Relaxed point defects in KScTe2 (R-3m)

Each is one defect in a periodic cell, named by the atoms that it adds and removes. Nearby atoms may have rearranged, and its site needn't be the most stable one. Unless it was free, the lattice is the bulk crystal's, which may come from another functional.

One Te vacancy (K12Sc12Te23, charge +2), relaxed in r2SCAN+rVV10:
47
Lattice="-8.5554 2.4697 -8.0633 -2.1389 -8.6441 -8.0633 -10.6943 1.2349 8.0633" pbc="T T T"
K -10.693 -6.17 -16.113
Sc -10.682 -3.406 -12.262
Te -6.467 -6.206 -10.47
Te -12.779 -2.482 -10.484
Te -8.609 -2.494 -10.469
K -4.291 -4.968 -8.052
K -17.128 -4.915 -8.067
K -6.454 -1.222 -8.053
K -12.882 -4.905 -8.025
K -8.516 -4.918 -8.013
K -10.659 -1.195 -8.036
Te -8.55 -7.418 -5.658
Te -10.697 -3.692 -5.658
Te -12.964 -0.075 -5.727
Te -15.006 -3.708 -5.634
Te -6.394 -3.685 -5.635
Te -4.2 -7.45 -5.517
Te -19.312 -3.736 -5.544
Te -8.557 0.091 -5.519
Sc -10.969 1.079 -4.196
Sc -6.155 1.1 -4.2
Sc -10.68 -6.164 -4.051
Sc -14.918 -6.166 -4.012
Sc -6.423 -6.162 -4.041
Sc -17.122 -2.473 -4.001
Sc -12.874 -2.519 -4.015
Sc -8.551 -2.474 -4.038
Sc -4.273 -2.463 -3.988
Sc -15.034 1.227 -4.014
Te -12.821 -4.942 -2.398
Te -8.559 -4.938 -2.429
Te -14.994 -1.246 -2.398
Te -10.685 -1.202 -2.437
Te -6.404 -1.178 -2.419
Te -2.121 -1.22 -2.409
Te -17.107 2.484 -2.398
Te -12.801 2.469 -2.437
K -6.471 -3.737 -0.058
K -12.798 0.024 -0.103
K -10.684 -3.727 -0.004
K -8.552 -0.064 0.04
K -4.226 0.011 0.029
Te -12.82 -2.336 2.334
Te -14.853 1.182 2.331
Te -8.577 -2.492 2.429
Te -10.68 1.246 2.399
Sc -10.662 -1.187 4.052

One interstitial Te atom (K12Sc12Te25, charge -2), loosely relaxed in r2SCAN+rVV10:
49
Lattice="-8.5554 2.4697 -8.0633 -2.1389 -8.6441 -8.0633 -10.6943 1.2349 8.0633" pbc="T T T"
Sc -10.683 -3.73 -12.004
Te -12.846 -2.405 -10.515
Te -10.744 -6.204 -10.367
Te -6.448 -6.13 -10.423
Te -8.526 -2.525 -10.414
K -4.241 -5.45 -8.105
K -8.579 -4.958 -8.064
K -17.126 -4.945 -8.051
K -12.848 -4.863 -8.065
K -10.713 -1.237 -8.078
K -6.816 -0.959 -8.099
K -8.563 2.462 -8.055
Te -8.553 -7.416 -5.664
Te -14.976 -3.715 -5.678
Te -10.7 -3.696 -5.663
Te -12.807 0.015 -5.679
Te -4.287 -7.479 -5.552
Te -6.681 -3.852 -5.556
Te -19.293 -3.728 -5.63
Te -8.621 0.027 -5.559
Sc -4.268 -2.468 -4.426
Sc -12.856 -2.462 -4.072
Sc -14.974 1.215 -4.075
Sc -14.966 -6.152 -3.971
Sc -6.443 -6.159 -3.972
Sc -10.644 -6.145 -4.028
Sc -17.109 -2.469 -4.049
Sc -8.56 -2.494 -3.97
Sc -10.724 1.217 -3.962
Sc -6.434 1.254 -3.948
Te -14.975 -1.231 -2.629
Te -6.368 -1.276 -2.452
Te -12.773 -4.923 -2.425
Te -10.707 -1.275 -2.407
Te -2.16 -1.243 -2.425
Te -17.059 2.514 -2.42
Te -12.872 2.485 -2.409
Te -8.588 -4.954 -2.318
K -10.719 -3.707 0.013
K -6.413 -3.699 0
K -8.503 -0.05 -0.001
K -4.293 -0.016 -0.013
K -12.373 0.279 -0.041
Te -14.937 -1.238 0.681
Te -8.568 -2.466 2.39
Te -10.624 1.275 2.494
Te -12.57 -2.626 2.574
Te -14.977 1.533 2.558
Sc -10.67 -1.24 4.106

One interstitial K atom (K13Sc12Te24, charge +1), relaxed in r2SCAN+rVV10:
49
Lattice="-8.5554 2.4697 -8.0633 -2.1389 -8.6441 -8.0633 -10.6943 1.2349 8.0633" pbc="T T T"
Sc -10.715 -3.753 -12.065
Te -6.449 -6.184 -10.496
Te -12.839 -2.474 -10.462
Te -8.579 -2.494 -10.495
Te -10.724 -6.193 -10.429
K -4.282 -5.399 -8.137
K -21.377 -4.933 -8.051
K -17.121 -4.921 -8.051
K -8.554 -4.938 -8.076
K -10.741 -1.234 -8.059
K -6.817 -1.008 -8.136
K -12.82 -4.891 -8.039
K -14.98 -1.243 -8.046
Te -8.533 -7.389 -5.669
Te -14.978 -3.723 -5.657
Te -10.665 -3.693 -5.667
Te -12.831 -0.001 -5.656
Te -4.297 -7.469 -5.592
Te -19.286 -3.723 -5.647
Te -6.452 -3.723 -5.615
Te -8.617 0.013 -5.594
Sc -17.143 -2.49 -4.063
Sc -12.816 -2.482 -4.073
Sc -14.973 1.255 -4.075
Sc -6.427 -6.181 -4.012
Sc -14.939 -6.147 -4.012
Sc -10.633 -6.141 -4.035
Sc -8.566 -2.473 -4.01
Sc -10.734 1.211 -3.983
Sc -6.47 1.242 -4.004
Sc -4.265 -2.459 -3.91
Te -14.98 -1.239 -2.54
Te -12.781 -4.929 -2.43
Te -8.539 -4.929 -2.394
Te -10.688 -1.278 -2.409
Te -6.425 -1.235 -2.398
Te -2.107 -1.218 -2.385
Te -17.076 2.507 -2.431
Te -12.866 2.496 -2.409
K -12.41 0.243 -0.051
K -10.683 -3.723 0.012
K -8.51 -0.013 0.023
K -4.301 -0.041 0.005
K -14.948 -1.22 0.566
Te -8.572 -2.469 2.404
Te -12.786 -2.501 2.472
Te -14.977 1.295 2.472
Te -10.635 1.269 2.474
Sc -10.652 -1.223 4.05

One interstitial Sc atom (K12Sc13Te24, charge +3), relaxed in r2SCAN+rVV10:
49
Lattice="-8.5554 2.4697 -8.0633 -2.1389 -8.6441 -8.0633 -10.6943 1.2349 8.0633" pbc="T T T"
Sc -10.722 -3.855 -12.052
Te -12.836 -2.533 -10.456
Te -10.762 -6.213 -10.414
Te -6.493 -6.159 -10.437
Te -8.576 -2.547 -10.436
K -17.068 -4.87 -8.071
K -4.302 -4.944 -8.088
K -6.434 -1.255 -8.091
K -10.697 -1.244 -8.052
K -8.624 -4.982 -8.032
K -12.87 -4.916 -8.049
Te -4.275 -7.413 -5.672
Te -6.467 -3.731 -5.71
Te -14.97 -3.639 -5.659
Te -12.824 0.007 -5.67
Te -8.557 0.005 -5.673
Te -8.565 -7.42 -5.65
Te -19.277 -3.719 -5.642
Te -10.706 -3.708 -5.649
Sc -6.427 -6.207 -4.072
Sc -8.591 -2.458 -4.071
Sc -10.712 1.222 -4.069
Sc -10.544 -6.089 -3.963
Sc -17.134 -2.488 -4.023
Sc -12.803 -2.414 -4.03
Sc -14.91 1.233 -4.028
Sc -6.562 1.288 -3.99
Sc -14.959 -5.781 -3.86
Sc -4.615 -2.662 -3.906
Te -2.144 -1.238 -2.505
Te -12.755 -4.892 -2.364
Te -8.482 -4.896 -2.402
Te -14.999 -1.252 -2.441
Te -10.655 -1.245 -2.44
Te -6.474 -1.2 -2.392
Te -17.031 2.514 -2.363
Te -12.82 2.508 -2.44
K -12.831 0.001 -0.336
K -10.613 -3.701 -0.007
K -6.364 -3.674 -0.012
K -8.557 -0.042 0.017
K -4.287 0.004 0.011
K -0.002 -0.001 -0.002
Te -12.822 -2.61 2.419
Te -8.493 -2.508 2.404
Te -15.093 1.31 2.414
Te -10.569 1.31 2.432
Sc -12.828 0.002 2.881
Sc -10.344 -1.426 4.203

One interstitial Sc atom (K12Sc13Te24, charge +2, atomic moments summing to 0.7 μB), relaxed in r2SCAN+rVV10:
49
Lattice="-8.5554 2.4697 -8.0633 -2.1389 -8.6441 -8.0633 -10.6943 1.2349 8.0633" pbc="T T T"
Sc -10.706 -3.826 -12.052
Te -12.839 -2.529 -10.453
Te -10.763 -6.212 -10.424
Te -6.496 -6.156 -10.441
Te -8.576 -2.551 -10.441
K -4.317 -4.954 -8.104
K -17.066 -4.88 -8.059
K -6.451 -1.264 -8.105
K -14.929 -1.209 -8.059
K -10.687 -1.247 -8.055
K -8.625 -4.982 -8.04
K -12.871 -4.905 -8.046
Te -4.27 -7.414 -5.666
Te -14.974 -3.65 -5.651
Te -6.469 -3.733 -5.7
Te -12.823 0.007 -5.668
Te -8.555 0.01 -5.667
Te -8.553 -7.415 -5.644
Te -19.275 -3.719 -5.641
Te -10.695 -3.704 -5.644
Sc -6.424 -6.207 -4.067
Sc -8.588 -2.457 -4.066
Sc -10.707 1.225 -4.071
Sc -10.562 -6.101 -3.952
Sc -17.126 -2.481 -4.017
Sc -12.809 -2.432 -4.035
Sc -14.929 1.235 -4.033
Sc -6.531 1.289 -3.987
Sc -14.954 -5.875 -3.878
Sc -4.585 -2.647 -3.91
Te -2.162 -1.248 -2.461
Te -12.749 -4.885 -2.36
Te -8.48 -4.896 -2.399
Te -14.991 -1.248 -2.44
Te -10.657 -1.242 -2.44
Te -6.47 -1.207 -2.391
Te -17.021 2.515 -2.359
Te -12.819 2.504 -2.441
K -12.83 0 -0.324
K -10.621 -3.696 0.005
K -8.544 -0.05 0.017
K -4.281 0.012 0.008
Te -12.872 -2.612 2.395
Te -8.508 -2.504 2.412
Te -15.12 1.277 2.393
Te -10.509 1.343 2.403
Sc -12.787 0.029 2.881
Sc -10.425 -1.37 4.184
K -10.693 1.235 8.054

Te in place of one K atom (K11Sc12Te25, charge +1), relaxed in r2SCAN+rVV10:
48
Lattice="-8.5554 2.4697 -8.0633 -2.1389 -8.6441 -8.0633 -10.6943 1.2349 8.0633" pbc="T T T"
Sc -10.697 -3.744 -12.066
Te -8.555 -2.436 -10.466
Te -10.686 -6.168 -10.402
Te -6.388 -6.122 -10.445
Te -12.844 -2.479 -10.438
Te -8.536 1.427 -8.662
K -10.686 -1.197 -8.09
K -4.194 -5.062 -8.022
K -8.565 -4.969 -8.045
K -17.164 -4.936 -7.99
K -12.861 -4.935 -8.046
K -6.395 -1.252 -8.003
Te -6.455 -3.778 -5.662
Te -14.984 -3.597 -5.693
Te -10.679 -3.597 -5.697
Te -12.781 0.009 -5.66
Te -4.269 -7.452 -5.585
Te -19.292 -3.737 -5.628
Te -8.615 -7.469 -5.528
Te -8.538 0.05 -5.528
Sc -14.923 -5.964 -4.1
Sc -10.722 -5.974 -4.105
Sc -4.412 -2.619 -4.082
Sc -14.859 1.08 -4.06
Sc -6.421 -6.237 -3.977
Sc -17.168 -2.474 -4.026
Sc -8.546 -2.461 -3.981
Sc -12.818 -2.433 -4.012
Sc -6.385 1.279 -3.967
Sc -10.678 1.254 -3.942
Te -2.139 -1.046 -2.454
Te -17.111 2.651 -2.476
Te -12.816 -4.886 -2.445
Te -8.558 -4.921 -2.4
Te -14.978 -1.259 -2.378
Te -10.678 -1.247 -2.374
Te -6.374 -1.226 -2.4
Te -12.89 2.43 -2.35
K -10.73 -3.789 0.037
K -6.436 -3.645 -0.013
K -12.827 -0.034 0.042
K -8.56 -0.011 0.026
K -4.264 0.067 0.068
Te -8.564 -2.463 2.44
Te -10.695 1.273 2.418
Te -12.852 -2.483 2.46
Te -14.909 1.188 2.542
Sc -10.706 -1.26 3.993

Te in place of one K atom (K11Sc12Te25, charge +3), loosely relaxed in r2SCAN+rVV10:
48
Lattice="-8.5554 2.4697 -8.0633 -2.1389 -8.6441 -8.0633 -10.6943 1.2349 8.0633" pbc="T T T"
Sc -10.679 -3.707 -12.148
Te -12.86 -2.526 -10.56
Te -10.692 -6.173 -10.536
Te -6.463 -6.124 -10.539
Te -8.53 -2.533 -10.539
K -12.82 -4.965 -8.065
K -8.627 -4.975 -8.078
K -4.305 -4.896 -8.064
K -10.722 -1.344 -8.107
K -14.972 -1.239 -8.065
K -17.003 -4.978 -8.024
Te -4.144 -7.502 -5.87
Te -19.367 -3.782 -5.867
Te -8.568 0.14 -5.857
Te -6.494 -3.75 -5.695
Te -12.809 0.022 -5.697
Te -8.602 -7.436 -5.583
Te -14.911 -3.709 -5.572
Te -10.749 -3.73 -5.576
Sc -4.424 -2.555 -4.093
Sc -12.809 -2.339 -4.065
Sc -14.863 1.201 -4.061
Sc -6.416 1.236 -4.084
Sc -10.647 1.254 -4.077
Sc -14.976 -6.183 -3.979
Sc -10.739 -6.203 -3.988
Sc -6.542 -6.134 -3.999
Sc -8.583 -2.582 -4.01
Sc -16.971 -2.39 -3.978
Te -10.646 -1.214 -2.481
Te -6.474 -1.236 -2.488
Te -12.786 2.498 -2.491
Te -8.588 -4.953 -2.372
Te -14.899 -1.192 -2.375
Te -12.823 -5.096 -2.195
Te -2.019 -1.167 -2.198
Te -17.23 2.55 -2.211
Te -12.836 -7.404 -0.005
K -10.671 -3.601 0.046
K -17.087 -0.04 -0.002
K -12.767 0.036 0.011
K -8.568 0.022 0
K -4.385 0.037 -0.045
Te -12.858 -2.408 2.476
Te -8.529 -2.421 2.486
Te -14.927 1.181 2.475
Te -10.699 1.231 2.47
Sc -10.701 -1.237 4.08

Te in place of one K atom (K11Sc12Te25, charge -1), loosely relaxed in r2SCAN+rVV10:
48
Lattice="-8.5554 2.4697 -8.0633 -2.1389 -8.6441 -8.0633 -10.6943 1.2349 8.0633" pbc="T T T"
Sc -10.842 -3.696 -11.942
Te -6.422 -6.174 -10.497
Te -8.558 -2.47 -10.495
Te -12.896 -2.421 -10.398
Te -10.753 -6.207 -10.343
K -17.157 -4.957 -8.107
K -12.89 -4.92 -8.059
K -8.518 -4.916 -8.08
K -10.616 -1.096 -8.075
K -15.017 -1.262 -8.039
Te -20.392 -4.374 -7.837
Te -8.518 -7.427 -5.734
Te -15.039 -3.701 -5.697
Te -10.692 -3.664 -5.733
Te -6.396 -3.693 -5.69
Te -12.833 0.001 -5.685
Te -4.297 -7.447 -5.526
Te -8.594 -0.002 -5.529
Te -19.393 -3.793 -5.336
Sc -10.707 -6.18 -4.168
Sc -15 -6.195 -4.108
Sc -12.85 -2.471 -4.089
Sc -14.984 1.223 -4.091
Sc -6.444 -6.176 -4.04
Sc -8.57 -2.495 -4.038
Sc -4.266 -2.465 -4.043
Sc -17.045 -2.43 -4.002
Sc -10.727 1.211 -3.965
Sc -6.484 1.098 -3.876
Te -12.857 -4.954 -2.637
Te -17.133 2.461 -2.635
Te -8.596 -4.965 -2.466
Te -2.102 -1.216 -2.478
Te -10.748 -1.283 -2.396
Te -14.989 -1.243 -2.397
Te -12.9 2.446 -2.399
Te -6.405 -1.319 -2.335
K -14.825 -3.949 -0.019
K -10.739 -3.745 -0.047
K -12.916 -0.051 0.012
K -8.567 -0.062 0.003
K -4.115 -0.004 -0.013
K -17.246 0.255 -0.021
Te -10.743 1.207 2.299
Te -12.875 -2.543 2.419
Te -8.592 -2.533 2.362
Te -15.059 1.231 2.419
Sc -10.723 -1.247 3.957

Te in place of one K atom (K11Sc12Te25, charge -3), loosely relaxed in r2SCAN+rVV10:
48
Lattice="-8.5554 2.4697 -8.0633 -2.1389 -8.6441 -8.0633 -10.6943 1.2349 8.0633" pbc="T T T"
Te -12.816 -4.976 -13.393
Sc -10.699 -3.703 -11.902
Te -6.317 -6.205 -10.442
Te -12.795 -2.359 -10.37
Te -8.533 -2.371 -10.445
Te -10.697 -6.18 -10.247
K -4.066 -5.31 -8.061
K -17.589 -4.924 -8.076
K -8.447 -4.876 -8.074
K -12.892 -4.839 -8.065
K -10.475 -0.819 -8.057
Te -8.414 -7.422 -5.762
Te -15.09 -3.684 -5.759
Te -10.634 -3.577 -5.765
Te -6.377 -3.679 -5.676
Te -12.796 0.021 -5.645
Te -19.338 -3.757 -5.378
Te -8.575 0.031 -5.334
Sc -10.646 -6.145 -4.268
Sc -14.976 -6.17 -4.226
Sc -12.871 -2.476 -4.093
Sc -4.232 -2.445 -4.068
Sc -14.996 1.202 -4.093
Sc -6.397 -6.144 -3.972
Sc -17.157 -2.497 -3.998
Sc -8.519 -2.468 -3.973
Sc -10.744 1.203 -3.798
Sc -6.413 1.229 -3.841
Te -12.814 -4.978 -2.729
Te -2.052 -1.186 -2.689
Te -8.595 -4.962 -2.421
Te -15.011 -1.263 -2.389
Te -10.756 -1.365 -2.302
Te -6.3 -1.257 -2.309
Te -12.977 2.48 -2.304
Te -12.836 -7.396 -0.012
K -10.916 -4.123 -0.01
K -6.418 -3.705 -0.002
K -12.942 -0.067 0.009
K -8.496 -0.106 -0.001
K -3.801 -0.017 0.008
K -17.322 0.364 -0.005
Te -10.691 1.236 2.18
Te -8.596 -2.584 2.304
Te -12.858 -2.573 2.378
Te -15.073 1.264 2.375
Sc -10.692 -1.24 3.836
Te -8.576 0.033 5.328

Te in place of one K atom (K11Sc12Te25, charge +2, atomic moments summing to 0.6 μB), relaxed in r2SCAN+rVV10:
48
Lattice="-8.5554 2.4697 -8.0633 -2.1389 -8.6441 -8.0633 -10.6943 1.2349 8.0633" pbc="T T T"
Sc -10.672 -3.746 -12.137
Te -12.84 -2.533 -10.552
Te -10.685 -6.193 -10.493
Te -6.454 -6.116 -10.549
Te -8.548 -2.5 -10.537
K -17.043 -4.999 -8.052
K -12.823 -4.946 -8.072
K -8.586 -4.946 -8.083
K -14.97 -1.24 -8.064
K -10.69 -1.214 -8.1
K -6.443 -1.192 -8.058
Te -2.153 -8.621 -8.046
Te -4.104 -7.592 -5.836
Te -19.378 -3.873 -5.821
Te -14.976 -3.667 -5.651
Te -10.714 -3.679 -5.659
Te -6.445 -3.748 -5.687
Te -12.823 0.019 -5.664
Te -8.59 -7.42 -5.599
Te -8.553 -0.058 -5.631
Sc -10.744 -6.121 -4.059
Sc -4.38 -2.559 -4.077
Sc -12.824 -2.411 -4.057
Sc -14.891 1.21 -4.051
Sc -14.965 -6.108 -4.045
Sc -6.537 -6.128 -3.999
Sc -8.574 -2.527 -4.01
Sc -17.013 -2.385 -3.991
Sc -10.645 1.16 -4.011
Sc -6.423 1.161 -4.016
Te -12.789 2.491 -2.488
Te -8.585 -4.957 -2.389
Te -12.831 -4.894 -2.435
Te -10.682 -1.269 -2.402
Te -6.414 -1.281 -2.412
Te -14.949 -1.192 -2.38
Te -17.241 2.624 -2.27
Te -1.992 -1.064 -2.229
K -14.947 -3.739 -0.011
K -10.715 -3.73 0.042
K -12.811 0.01 0.01
K -8.565 0.002 0.005
K -4.35 0.049 -0.019
Te -10.707 1.247 2.42
Te -12.839 -2.436 2.478
Te -8.552 -2.421 2.47
Te -14.934 1.173 2.486
Sc -10.698 -1.193 4.072

Te in place of one K atom (K11Sc12Te25, charge -2, atomic moments summing to 0.6 μB), loosely relaxed in r2SCAN+rVV10:
48
Lattice="-8.5554 2.4697 -8.0633 -2.1389 -8.6441 -8.0633 -10.6943 1.2349 8.0633" pbc="T T T"
Te -12.829 -4.973 -13.415
Sc -10.7 -3.703 -11.922
Te -6.328 -6.202 -10.451
Te -8.533 -2.382 -10.452
Te -12.8 -2.371 -10.388
Te -10.697 -6.178 -10.271
K -4.08 -5.286 -8.061
K -17.544 -4.923 -8.072
K -8.458 -4.883 -8.075
K -12.885 -4.85 -8.065
K -10.495 -0.856 -8.058
Te -8.426 -7.424 -5.751
Te -10.64 -3.586 -5.754
Te -15.074 -3.686 -5.741
Te -6.388 -3.686 -5.677
Te -12.792 0.022 -5.645
Te -19.304 -3.736 -5.396
Te -8.581 0.012 -5.347
Sc -10.647 -6.146 -4.257
Sc -14.973 -6.171 -4.207
Sc -12.865 -2.463 -4.095
Sc -4.26 -2.46 -4.08
Sc -14.979 1.198 -4.096
Sc -6.408 -6.143 -3.973
Sc -17.13 -2.483 -3.986
Sc -8.526 -2.481 -3.97
Sc -6.417 1.228 -3.859
Sc -10.744 1.205 -3.81
Te -12.81 -4.961 -2.715
Te -2.088 -1.207 -2.67
Te -8.598 -4.965 -2.423
Te -15.002 -1.257 -2.388
Te -10.75 -1.355 -2.312
Te -6.316 -1.257 -2.327
Te -12.965 2.482 -2.315
Te -12.841 -7.39 -0.003
K -10.896 -4.086 -0.008
K -6.418 -3.705 -0.002
K -12.931 -0.06 0.009
K -8.503 -0.094 -0.001
K -3.846 -0.017 0.005
K -17.308 0.342 -0.005
Te -10.693 1.235 2.205
Te -8.59 -2.572 2.323
Te -12.857 -2.56 2.386
Te -15.061 1.259 2.384
Sc -10.691 -1.239 3.856
Te -8.554 0.027 5.34

Te in place of one Sc atom (K12Sc11Te25, charge -1), relaxed in r2SCAN+rVV10:
48
Lattice="-8.5554 2.4697 -8.0633 -2.1389 -8.6441 -8.0633 -10.6943 1.2349 8.0633" pbc="T T T"
Sc -10.674 -3.714 -12.115
Te -10.704 -6.165 -10.477
Te -6.544 -6.136 -10.454
Te -12.823 -2.482 -10.506
Te -8.554 -2.47 -10.485
K -17.086 -4.97 -8.099
K -12.854 -4.915 -8.052
K -10.655 -1.261 -8.109
K -8.637 -4.976 -7.97
K -4.491 -4.842 -7.951
K -6.453 -1.215 -8.043
Te -8.142 -7.639 -5.876
Te -4.146 -7.452 -5.7
Te -19.237 -3.715 -5.681
Te -15.015 -3.677 -5.655
Te -12.745 -0.105 -5.681
Te -8.554 -0.003 -5.671
Te -6.459 -3.676 -5.626
Te -10.753 -3.646 -5.582
Sc -6.329 -6.277 -4.156
Sc -14.851 1.214 -4.179
Sc -17.135 -2.446 -4.055
Te -10.7 -6.178 -4.038
Sc -8.573 -2.46 -4.007
Sc -4.277 -2.473 -4.043
Sc -10.663 1.208 -4.039
Sc -6.434 1.242 -4.042
Sc -15.054 -6.076 -3.93
Sc -12.946 -2.456 -3.912
Te -8.461 -4.988 -2.476
Te -2.095 -1.269 -2.463
Te -17.048 2.401 -2.506
Te -10.679 -1.218 -2.369
Te -6.411 -1.231 -2.412
Te -15.054 -1.138 -2.41
Te -12.784 2.435 -2.436
Te -13.251 -4.707 -2.208
K -12.751 -7.374 -0.125
K -10.726 -3.761 -0.087
K -4.062 -0.097 -0.132
K -6.4 -3.687 -0.009
K -12.845 -0.02 -0.016
K -8.522 0.055 0.061
Te -8.57 -2.489 2.343
Te -12.836 -2.475 2.385
Te -14.976 1.241 2.42
Te -10.785 1.276 2.453
Sc -10.675 -1.25 3.982

Te in place of one Sc atom (K12Sc11Te25, charge -3), loosely relaxed in r2SCAN+rVV10:
48
Lattice="-8.5554 2.4697 -8.0633 -2.1389 -8.6441 -8.0633 -10.6943 1.2349 8.0633" pbc="T T T"
Sc -10.64 -3.683 -12.07
Te -8.54 -2.436 -10.489
Te -10.714 -6.163 -10.449
Te -6.524 -6.107 -10.403
Te -12.689 -2.418 -10.377
K -17.11 -4.92 -8.077
K -4.326 -4.911 -8.051
K -6.46 -1.375 -7.968
K -14.896 -1.222 -8.032
K -10.619 -1.09 -8.033
K -12.734 -4.989 -7.925
K -8.686 -4.951 -7.941
Te -7.876 -7.414 -5.754
Te -19.239 -3.7 -5.654
Te -10.672 -3.425 -5.679
Te -4.184 -7.38 -5.6
Te -15.005 -3.689 -5.647
Te -6.366 -3.695 -5.571
Te -12.885 0.035 -5.58
Te -8.554 0.053 -5.597
Te -10.697 -7.07 -5.437
Sc -15.143 1.463 -4.084
Sc -12.828 -2.514 -4.028
Sc -8.586 -2.512 -3.994
Sc -17.144 -2.437 -4.037
Sc -4.22 -2.449 -4.02
Sc -6.441 1.245 -3.996
Sc -10.724 1.261 -4.008
Sc -15.047 -6.061 -3.896
Sc -6.316 -6.08 -3.814
Te -15.04 -1.193 -2.516
Te -12.934 -4.904 -2.394
Te -8.462 -4.891 -2.357
Te -10.726 -1.222 -2.387
Te -6.36 -1.223 -2.405
Te -2.071 -1.22 -2.418
Te -12.815 2.49 -2.336
Te -17.118 2.29 -2.156
K -13.071 -0.129 -0.167
K -10.723 -3.751 -0.073
K -8.545 -0.112 -0.133
K -4.085 -0.093 -0.111
K -12.79 -7.354 -0.01
Te -8.584 -2.494 2.347
Te -11.362 1.127 2.261
Te -12.817 -2.489 2.428
Te -15.066 1.257 2.453
Sc -10.539 -1.046 3.982

Te in place of one Sc atom (K12Sc11Te25, charge -2, atomic moments summing to 0.6 μB), relaxed in r2SCAN+rVV10:
48
Lattice="-8.5554 2.4697 -8.0633 -2.1389 -8.6441 -8.0633 -10.6943 1.2349 8.0633" pbc="T T T"
Sc -10.69 -3.719 -12.08
Te -10.699 -6.175 -10.459
Te -8.553 -2.527 -10.458
Te -6.487 -6.131 -10.448
Te -12.741 -2.436 -10.413
K -17.133 -4.926 -8.12
K -10.644 -1.085 -8.098
K -8.621 -4.963 -7.985
K -4.316 -4.969 -8.035
K -12.777 -4.949 -7.995
K -6.459 -1.26 -8.032
K -14.927 -1.214 -8.034
Te -8.098 -7.518 -5.684
Te -19.247 -3.703 -5.671
Te -14.975 -3.706 -5.654
Te -10.612 -3.319 -5.684
Te -4.232 -7.414 -5.612
Te -6.391 -3.69 -5.607
Te -12.848 -0.006 -5.589
Te -8.547 0.044 -5.617
Te -10.809 -6.415 -5.511
Sc -17.142 -2.482 -4.071
Sc -12.834 -2.5 -3.961
Sc -4.254 -2.452 -4.025
Sc -10.691 1.241 -3.998
Sc -6.433 1.237 -4.019
Sc -15.005 -6.1 -3.941
Sc -6.367 -6.111 -3.886
Sc -8.513 -2.467 -3.929
Sc -14.995 1.23 -3.941
Te -12.906 -4.912 -2.406
Te -8.463 -4.883 -2.375
Te -15.042 -1.277 -2.425
Te -6.356 -1.188 -2.367
Te -2.119 -1.224 -2.406
Te -17.12 2.385 -2.4
Te -10.688 -1.206 -2.345
Te -12.793 2.466 -2.331
K -12.773 -7.377 -0.05
K -10.695 -3.733 -0.056
K -13.028 -0.12 -0.125
K -4.118 -0.043 -0.064
K -8.541 0.011 0.017
Te -11.207 0.99 2.321
Te -12.842 -2.513 2.427
Te -8.56 -2.454 2.406
Te -15.026 1.251 2.429
Sc -10.653 -1.274 4.103

K in place of one Te atom (K13Sc12Te23, charge +3), loosely relaxed in r2SCAN+rVV10:
48
Lattice="-8.5554 2.4697 -8.0633 -2.1389 -8.6441 -8.0633 -10.6943 1.2349 8.0633" pbc="T T T"
Sc -10.677 -3.269 -12.385
K -10.71 -6.167 -10.581
Te -6.524 -6.237 -10.459
Te -12.742 -2.52 -10.496
Te -8.662 -2.534 -10.46
K -4.288 -4.979 -8.06
K -21.378 -4.933 -8.053
K -17.128 -4.915 -8.078
K -6.458 -1.221 -8.057
K -10.666 -1.193 -8.03
K -8.394 -4.85 -7.886
K -13.009 -4.822 -7.899
Te -13.076 -0.141 -5.799
Te -8.546 -7.43 -5.656
Te -10.703 -3.688 -5.656
Te -15.059 -3.703 -5.582
Te -6.335 -3.658 -5.6
Te -4.183 -7.456 -5.509
Te -19.329 -3.753 -5.509
Te -8.549 0.109 -5.506
Sc -11.093 1.004 -4.343
Sc -6.033 1.03 -4.317
Sc -10.674 -6.164 -4.054
Sc -14.902 -6.172 -3.996
Sc -6.423 -6.156 -4.048
Sc -12.894 -2.531 -4.004
Sc -8.539 -2.482 -4.047
Sc -4.24 -2.447 -3.96
Sc -15.053 1.209 -4.001
Sc -17.143 -2.491 -3.943
Te -10.653 -1.155 -2.471
Te -12.74 2.465 -2.472
Te -12.817 -4.94 -2.392
Te -8.561 -4.942 -2.441
Te -14.999 -1.252 -2.372
Te -2.104 -1.218 -2.39
Te -6.414 -1.132 -2.429
Te -17.102 2.482 -2.392
K -12.751 0.05 -0.175
K -6.512 -3.764 -0.113
K -10.68 -3.731 -0.015
K -4.224 -0.001 0.032
K -8.539 -0.211 0.159
Te -12.807 -2.234 2.271
Te -14.757 1.141 2.274
Te -10.66 1.255 2.403
Te -8.596 -2.546 2.482
Sc -10.655 -1.177 4.065

K in place of one Sc atom (K13Sc11Te24, charge -2), relaxed in r2SCAN+rVV10:
48
Lattice="-8.5554 2.4697 -8.0633 -2.1389 -8.6441 -8.0633 -10.6943 1.2349 8.0633" pbc="T T T"
Sc -10.688 -3.715 -12.098
Te -10.694 -6.177 -10.453
Te -6.455 -6.163 -10.497
Te -12.781 -2.469 -10.476
Te -8.561 -2.517 -10.495
K -17.134 -4.94 -8.118
K -10.653 -1.122 -8.123
K -8.593 -4.967 -8.016
K -12.809 -4.941 -8.017
K -4.396 -4.918 -8.009
K -6.453 -1.353 -8.01
K -14.841 -1.163 -8.007
Te -8.329 -7.523 -5.76
Te -10.676 -3.46 -5.76
Te -19.244 -3.704 -5.679
Te -14.983 -3.7 -5.69
Te -4.236 -7.425 -5.638
Te -6.432 -3.716 -5.61
Te -12.802 0.014 -5.606
Te -8.546 0.042 -5.639
Sc -14.95 -6.158 -4.066
Sc -17.122 -2.482 -4.056
K -10.693 -6.177 -4.036
Sc -6.435 -6.193 -4.003
Sc -12.818 -2.493 -4.035
Sc -8.578 -2.478 -4.005
Sc -4.276 -2.469 -4.036
Sc -10.677 1.245 -4.012
Sc -6.421 1.241 -4.035
Sc -14.982 1.255 -4.034
Te -14.996 -1.252 -2.461
Te -2.118 -1.226 -2.459
Te -10.691 -1.218 -2.381
Te -6.39 -1.194 -2.412
Te -12.817 2.462 -2.379
Te -13.056 -4.829 -2.31
Te -8.339 -4.814 -2.286
Te -17.125 2.221 -2.311
K -12.789 -7.387 -0.054
K -10.705 -3.724 -0.052
K -12.96 -0.075 -0.061
K -4.154 -0.026 -0.061
K -8.543 0.018 0.047
Te -10.911 1.108 2.278
Te -12.858 -2.514 2.406
Te -8.554 -2.489 2.376
Te -15.022 1.236 2.404
Sc -10.667 -1.229 3.998
